Relaxed surfaces of SrNi5 (Pnma)

Miller indices refer to the conventional cell with roughly a = 12.2 Å, b = 4.9 Å, c = 6.2 Å. A slab's termination, or an adsorbate's site, needn't be the most stable one. Unless it was free, the lattice is the bulk crystal's, which may come from another functional.

A (100) slab (20 Ni and 4 Sr atoms, net moment 11.8 μB), relaxed in r2SCAN with the first 8 atoms held:
24
Lattice="4.7707 0 0 0 6.2277 0 0 0 26.6339" pbc="T T F"
Sr 1.193 5.412 11.612
Ni 3.578 3.49 12.511
Ni 1.193 2.738 12.868
Sr 3.578 0.816 13.766
Ni 0.004 4.011 14.493
Ni 2.381 4.011 14.493
Ni 1.193 2.079 15.244
Ni 1.193 5.854 15.365
Sr 3.578 2.299 7.672
Ni 0.018 5.309 8.491
Ni 2.367 5.309 8.491
Ni 1.193 0.99 9.239
Ni 1.193 3.437 9.241
Ni 3.578 0.428 9.937
Ni 3.578 4.139 10.115
Ni 2.386 2.236 10.893
Ni 4.77 2.236 10.893
Ni 3.578 2.74 16.039
Ni 3.578 5.147 16.264
Ni 2.402 0.902 16.895
Ni 4.754 0.902 16.895
Sr 1.193 3.749 17.887
Ni 3.578 6.045 18.551
Ni 1.193 0.351 18.801

A (101) slab (40 Ni and 8 Sr atoms, net moment 24.5 μB), relaxed in r2SCAN:
48
Lattice="4.7707 0 0 0 13.6374 0 0 0 26.0123" pbc="T T F"
Sr 1.193 5.248 7.891
Ni 3.578 7.52 8.244
Ni 1.193 8.24 8.368
Sr 3.578 10.584 8.455
Ni 0.013 0.126 8.66
Ni 2.373 0.126 8.66
Ni 1.193 2.078 9.196
Ni 3.578 1.721 9.866
Ni 3.578 5.687 9.879
Ni 1.193 12.17 9.888
Ni 2.389 7.705 10.252
Ni 4.767 7.705 10.252
Ni 2.388 3.715 10.356
Ni 4.768 3.715 10.356
Ni 1.193 9.785 10.386
Ni 3.578 12.872 10.438
Ni 1.193 5.722 10.762
Ni 3.578 9.392 11.36
Sr 1.193 0.853 11.775
Ni 0.009 11.35 11.785
Ni 2.376 11.35 11.785
Ni 3.578 2.807 12.189
Ni 1.193 3.853 12.4
Sr 3.578 5.748 12.847
Sr 1.193 8.472 13.165
Ni 3.578 10.367 13.612
Ni 1.193 11.413 13.824
Ni 2.395 2.87 14.228
Ni 4.761 2.87 14.228
Sr 3.578 13.367 14.237
Ni 1.193 4.828 14.652
Ni 3.578 8.498 15.25
Ni 1.193 1.348 15.574
Ni 3.578 4.434 15.627
Ni 0.003 10.505 15.657
Ni 2.383 10.505 15.657
Ni 0.004 6.515 15.76
Ni 2.382 6.515 15.76
Ni 3.578 2.05 16.124
Ni 1.193 8.533 16.133
Ni 1.193 12.499 16.146
Ni 3.578 12.142 16.816
Ni 2.398 0.457 17.352
Ni 4.758 0.457 17.352
Sr 1.193 3.636 17.558
Ni 3.578 5.98 17.645
Ni 1.193 6.7 17.769
Sr 3.578 8.972 18.121

A (001) slab (40 Ni and 8 Sr atoms, net moment 24.6 μB), relaxed in r2SCAN:
48
Lattice="4.7707 0 0 0 12.1324 0 0 0 29.3369" pbc="T T F"
Sr 3.578 5.14 7.806
Ni 1.193 3.434 9.174
Ni 0.01 7.809 9.19
Ni 2.375 7.809 9.19
Ni 3.578 2.84 9.594
Ni 1.193 5.848 9.586
Ni 3.578 6.3 10.5
Ni 1.193 9.373 10.49
Sr 1.193 0.759 10.598
Ni 3.578 8.785 10.93
Ni 2.393 4.306 10.958
Ni 4.763 4.306 10.958
Ni 3.578 2.51 12.039
Ni 0.003 10.36 12.245
Ni 2.383 10.36 12.245
Sr 1.193 7.16 12.304
Ni 1.193 3.3 12.705
Ni 3.578 0.195 12.753
Ni 3.578 8.744 13.474
Ni 1.193 11.994 13.477
Sr 3.578 4.971 13.921
Ni 2.397 1.806 14.023
Ni 4.759 1.806 14.023
Ni 1.193 9.601 14.163
Ni 1.193 3.535 15.174
Ni 2.397 7.872 15.314
Ni 4.759 7.872 15.314
Sr 3.578 11.037 15.416
Ni 3.578 2.677 15.863
Ni 1.193 5.928 15.86
Ni 3.578 6.262 16.584
Ni 1.193 9.366 16.632
Sr 1.193 1.094 17.033
Ni 0.003 4.294 17.092
Ni 2.383 4.294 17.092
Ni 3.578 8.576 17.297
Ni 3.578 2.719 18.407
Ni 2.393 10.372 18.379
Ni 4.763 10.372 18.379
Sr 1.193 6.826 18.739
Ni 3.578 0.234 18.837
Ni 1.193 3.307 18.847
Ni 3.578 8.907 19.742
Ni 1.193 11.914 19.751
Ni 0.01 1.743 20.147
Ni 2.375 1.743 20.147
Ni 1.193 9.5 20.163
Sr 3.578 11.207 21.531

A (201) slab (60 Ni and 12 Sr atoms, net moment 36.2 μB), relaxed in r2SCAN with the first 24 atoms held:
72
Lattice="4.7707 0 0 0 17.3877 0 0 0 28.16" pbc="T T F"
Sr 3.578 0.062 12.045
Ni 1.193 15.481 12.36
Ni 3.578 14.425 12.498
Ni 1.193 2.065 12.743
Sr 1.193 12.489 12.675
Ni 3.578 2.853 13.012
Sr 3.578 9.817 13.079
Ni 1.193 7.881 13.256
Ni 3.578 6.824 13.394
Sr 1.193 4.856 13.709
Ni 1.193 17.323 13.985
Ni 2.39 15.285 14.384
Ni 4.766 15.285 14.384
Ni 3.578 13.238 14.659
Ni 0.004 1.843 14.795
Ni 2.381 1.843 14.795
Ni 3.578 17.213 15.045
Ni 1.193 9.554 15.055
Ni 2.39 7.536 15.304
Ni 4.766 7.536 15.304
Ni 1.193 13.528 15.44
Ni 0.004 11.482 15.716
Ni 2.381 11.482 15.716
Ni 3.578 9.444 16.115
Sr 3.578 12.991 7.517
Ni 1.193 11.014 8.129
Ni 3.578 10.191 8.236
Sr 1.193 8.243 8.333
Ni 1.193 14.977 8.458
Ni 3.578 15.629 8.654
Sr 1.193 0.411 8.815
Sr 3.578 5.298 8.817
Ni 1.193 3.268 8.998
Ni 3.578 2.524 9.054
Ni 1.193 12.871 9.651
Ni 0 10.841 10.126
Ni 2.386 10.841 10.126
Ni 3.578 8.76 10.264
Ni 0.01 14.797 10.46
Ni 2.376 14.797 10.46
Ni 1.193 5.103 10.663
Ni 3.578 12.792 10.675
Ni 0.001 3.065 10.982
Ni 2.385 3.065 10.982
Ni 1.193 9.062 11.127
Ni 0.002 7.018 11.345
Ni 2.383 7.018 11.345
Ni 3.578 4.983 11.786
Sr 3.578 4.538 16.374
Ni 1.193 2.563 16.696
Ni 3.578 1.495 16.854
Sr 1.193 16.942 17.029
Ni 1.193 6.509 17.055
Ni 3.578 7.346 17.346
Sr 3.578 14.266 17.4
Ni 1.193 12.313 17.609
Ni 3.578 11.27 17.727
Ni 1.193 4.376 18.431
Sr 1.193 9.253 18.352
Ni 0.008 2.343 18.716
Ni 2.377 2.343 18.716
Ni 2.393 6.279 19.035
Ni 4.763 6.279 19.035
Ni 3.578 0.363 19.075
Ni 3.578 4.269 19.205
Ni 1.193 13.958 19.495
Ni 2.397 11.98 19.598
Ni 4.759 11.98 19.598
Ni 1.193 0.571 19.729
Ni 0.003 15.924 19.874
Ni 2.382 15.924 19.874
Ni 3.578 13.924 20.239
